Relaxed surfaces of Sr2NdBiO6 (P21/c)

Miller indices refer to the conventional cell with roughly a = 6.0 Å, b = 6.1 Å, c = 10.4 Å, beta = 124.8°. A slab's termination, or an adsorbate's site, needn't be the most stable one. Unless it was free, the lattice is the bulk crystal's, which may come from another functional.

A (001) slab (2 Bi, 2 Nd, 12 O and 4 Sr atoms), relaxed in r2SCAN with the first 10 atoms held:
20
Lattice="5.9615 0 0 0 6.1337 0 0 0 22.5416" pbc="T T F"
O 3.65 3.323 10.262
Sr 0.134 2.773 10.386
Sr 2.955 5.839 10.394
O 5.401 0.256 10.518
O 1.172 4.399 12.024
O 1.757 1.172 12.079
Bi 0.065 0 12.522
Nd 3.046 3.067 12.522
O 4.919 1.735 13.02
O 4.335 4.962 12.965
O 4.61 1.82 7.91
O 4.077 4.799 7.897
Nd 5.887 6.095 8.244
Bi 3.051 3.059 8.354
O 1.372 4.307 8.654
O 1.765 1.439 8.841
Sr 2.95 0.375 14.435
Sr 0.197 3.39 14.451
O 0.65 5.823 14.507
O 2.43 2.706 14.692

A (001) slab (2 Bi, 2 Nd, 12 O and 4 Sr atoms), relaxed in r2SCAN with the first 10 atoms held:
20
Lattice="5.9615 0 0 0 6.1337 0 0 0 22.5416" pbc="T T F"
O 3.65 3.323 8.989
Sr 0.134 2.773 9.113
Sr 2.955 5.839 9.12
O 5.401 0.256 9.244
O 1.757 1.172 10.805
O 1.172 4.399 10.75
Bi 0.065 0 11.248
Nd 3.046 3.067 11.248
O 4.919 1.735 11.747
O 4.335 4.962 11.692
O 4.074 4.794 6.586
O 4.627 1.833 6.675
Nd 5.887 6.092 6.966
Bi 3.052 3.07 7.081
O 1.747 1.464 7.487
O 1.39 4.336 7.489
Sr 2.95 0.377 13.169
Sr 0.195 3.389 13.17
O 0.647 5.827 13.234
O 2.426 2.703 13.415

A (001) slab (2 Bi, 2 Nd, 12 O and 4 Sr atoms), relaxed in r2SCAN with the first 6 atoms held:
20
Lattice="5.9615 0 0 0 6.1337 0 0 0 22.5416" pbc="T T F"
O 4.074 4.794 6.606
O 4.627 1.833 6.695
Nd 5.887 6.092 6.986
Bi 3.052 3.07 7.101
O 1.747 1.464 7.507
O 1.39 4.336 7.509
Sr 0.099 2.77 9.076
O 3.624 3.305 9.051
Sr 2.92 5.878 9.052
O 5.428 0.195 9.197
O 1.755 1.092 10.856
O 1.032 4.301 10.868
Nd 3.029 3.097 11.302
Bi 5.958 6.123 11.274
O 4.919 1.767 11.714
O 4.188 5.064 11.657
Sr 2.851 0.376 13.189
Sr 0.172 3.376 13.197
O 0.531 5.832 13.278
O 2.409 2.718 13.459

A (001) slab with H added as an adsorbate (2 Bi, 1 H, 2 Nd, 12 O and 4 Sr atoms, net moment 1 μB), relaxed in r2SCAN with the first 6 atoms held:
21
Lattice="5.9615 0 0 0 6.1337 0 0 0 22.5416" pbc="T T F"
O 2.426 2.703 6.606
O 0.647 5.827 6.787
Sr 2.95 0.377 6.852
Sr 0.195 3.389 6.851
O 4.919 1.735 8.274
O 4.335 4.962 8.33
Nd 3.076 3.081 8.77
Bi 0.06 6.131 8.765
O 1.803 1.12 9.178
O 1.139 4.353 9.222
O 5.435 0.201 10.823
Sr 2.955 5.831 10.852
Sr 0.171 2.806 11.001
O 3.721 3.395 11.065
O 1.879 1.358 12.362
O 1.545 4.44 12.553
Nd 0.115 0.039 13.022
Bi 3.091 2.975 13.013
O 4.976 1.996 13.278
O 4.509 4.702 13.932
H 5.063 3.949 14.2

A (001) slab with H added as an adsorbate (2 Bi, 1 H, 2 Nd, 12 O and 4 Sr atoms), relaxed in r2SCAN with the first 6 atoms held:
21
Lattice="5.9615 0 0 0 6.1337 0 0 0 22.5416" pbc="T T F"
O 4.074 4.794 6.606
O 4.627 1.833 6.695
Nd 5.887 6.092 6.986
Bi 3.052 3.07 7.101
O 1.747 1.464 7.507
O 1.39 4.336 7.509
Sr 0.103 2.733 9.033
Sr 2.937 5.917 8.971
O 3.634 3.32 9.076
O 5.39 0.199 9.155
O 1.898 0.955 10.966
O 0.964 3.986 11
Nd 3.046 2.983 11.238
Bi 0.025 6.001 11.408
O 4.751 1.588 12.049
O 4.232 4.733 12.054
Sr 2.953 0.242 13.219
Sr 0.076 3.302 13.207
O 0.689 5.672 13.444
O 2.402 2.634 13.765
H 2.814 3.268 14.353

A (001) slab with H added as an adsorbate (2 Bi, 1 H, 2 Nd, 12 O and 4 Sr atoms, net moment 1 μB), relaxed in r2SCAN with the first 6 atoms held:
21
Lattice="5.9615 0 0 0 6.1337 0 0 0 22.5416" pbc="T T F"
O 2.426 2.703 6.606
O 0.647 5.827 6.787
Sr 2.95 0.377 6.852
Sr 0.195 3.389 6.851
O 4.919 1.735 8.274
O 4.335 4.962 8.33
Nd 3.075 3.09 8.766
Bi 0.064 6.129 8.767
O 1.788 1.124 9.209
O 1.123 4.345 9.212
O 5.421 0.244 10.823
Sr 0.165 2.743 10.905
Sr 2.958 5.832 10.965
O 3.662 3.288 11.061
O 1.903 1.346 12.459
O 1.31 4.321 12.515
Bi 3.022 3.134 13.029
Nd 5.951 6.071 13.027
O 5.213 2.164 13.407
O 4.034 4.988 13.378
H 5.738 2.939 13.643

A (001) slab with H added as an adsorbate (2 Bi, 1 H, 2 Nd, 12 O and 4 Sr atoms, net moment 1 μB), relaxed in r2SCAN with the first 6 atoms held:
21
Lattice="5.9615 0 0 0 6.1337 0 0 0 22.5416" pbc="T T F"
O 2.426 2.703 6.606
O 0.647 5.827 6.787
Sr 2.95 0.377 6.852
Sr 0.195 3.389 6.851
O 4.919 1.735 8.274
O 4.335 4.962 8.33
Nd 3.07 3.09 8.76
Bi 0.065 6.128 8.767
O 1.794 1.116 9.198
O 1.115 4.345 9.235
O 5.436 0.24 10.828
Sr 0.162 2.718 10.89
O 3.566 3.278 11.047
Sr 2.972 5.83 10.98
O 1.89 1.319 12.491
O 1.13 4.164 12.851
Nd 5.855 0.083 13.09
Bi 3.215 3.022 13.076
H 0.502 3.499 13.236
O 5.196 2.242 13.287
O 3.956 5.038 13.257

A (001) slab with H added as an adsorbate (2 Bi, 1 H, 2 Nd, 12 O and 4 Sr atoms, net moment 1 μB), relaxed in r2SCAN with the first 6 atoms held:
21
Lattice="5.9615 0 0 0 6.1337 0 0 0 22.5416" pbc="T T F"
O 2.426 2.703 6.606
O 0.647 5.827 6.787
Sr 2.95 0.377 6.852
Sr 0.195 3.389 6.851
O 4.919 1.735 8.274
O 4.335 4.962 8.33
Bi 0.067 0 8.766
Nd 3.068 3.078 8.763
O 1.805 1.119 9.213
O 1.122 4.342 9.202
O 5.482 0.238 10.826
Sr 2.966 5.782 10.877
Sr 0.122 2.795 10.973
O 3.64 3.332 11.051
O 1.361 4.319 12.494
O 2.071 1.139 12.785
Bi 3.191 3.236 13.093
Nd 5.909 6.121 13.066
H 2.714 0.548 13.244
O 5.042 2.113 13.243
O 3.934 5.208 13.346

A (001) slab with H added as an adsorbate (2 Bi, 1 H, 2 Nd, 12 O and 4 Sr atoms, net moment 1 μB), relaxed in r2SCAN with the first 6 atoms held:
21
Lattice="5.9615 0 0 0 6.1337 0 0 0 22.5416" pbc="T T F"
O 4.074 4.794 6.606
O 4.627 1.833 6.695
Nd 5.887 6.092 6.986
Bi 3.052 3.07 7.101
O 1.747 1.464 7.507
O 1.39 4.336 7.509
Sr 2.929 5.89 8.996
Sr 0.131 2.765 9.083
O 3.628 3.302 9.07
O 5.374 0.205 9.164
O 1.87 1.024 10.825
O 1.005 4.14 11.038
Bi 5.944 6.079 11.247
Nd 3.039 3.017 11.37
O 4.25 4.877 11.934
O 4.831 1.638 12.108
Sr 2.91 0.306 13.246
Sr 0.114 3.379 13.304
O 2.288 2.583 13.497
O 0.632 5.706 13.877
H 0.181 0.355 14.204

A (001) slab with H added as an adsorbate (2 Bi, 1 H, 2 Nd, 12 O and 4 Sr atoms, net moment 1 μB), relaxed in r2SCAN with the first 6 atoms held:
21
Lattice="5.9615 0 0 0 6.1337 0 0 0 22.5416" pbc="T T F"
O 2.426 2.703 6.606
O 0.647 5.827 6.787
Sr 2.95 0.377 6.852
Sr 0.195 3.389 6.851
O 4.919 1.735 8.274
O 4.335 4.962 8.33
Nd 3.069 3.077 8.765
Bi 0.059 6.124 8.763
O 1.791 1.103 9.199
O 1.125 4.333 9.213
O 5.419 0.241 10.823
Sr 0.154 2.746 10.908
Sr 2.949 5.813 10.967
O 3.656 3.27 11.059
O 1.867 1.348 12.469
O 1.294 4.301 12.503
Bi 3.013 3.121 13.027
Nd 0.001 6.067 13.019
O 4.044 4.973 13.36
O 5.145 2.124 13.461
H 5.684 2.894 13.683

A (001) slab with H added as an adsorbate (2 Bi, 1 H, 2 Nd, 12 O and 4 Sr atoms, net moment 1 μB), relaxed in r2SCAN with the first 6 atoms held:
21
Lattice="5.9615 0 0 0 6.1337 0 0 0 22.5416" pbc="T T F"
O 2.426 2.703 6.606
O 0.647 5.827 6.787
Sr 2.95 0.377 6.852
Sr 0.195 3.389 6.851
O 4.919 1.735 8.274
O 4.335 4.962 8.33
Nd 3.075 3.074 8.766
Bi 0.06 6.126 8.764
O 1.802 1.107 9.169
O 1.143 4.34 9.219
O 5.437 0.198 10.821
Sr 2.947 5.821 10.848
Sr 0.17 2.795 11.001
O 3.731 3.403 11.066
O 1.898 1.334 12.379
O 1.515 4.408 12.504
Nd 0.099 0.026 13.026
Bi 3.09 2.98 13.004
O 4.946 1.97 13.274
O 4.542 4.643 13.998
H 5.091 3.868 14.211
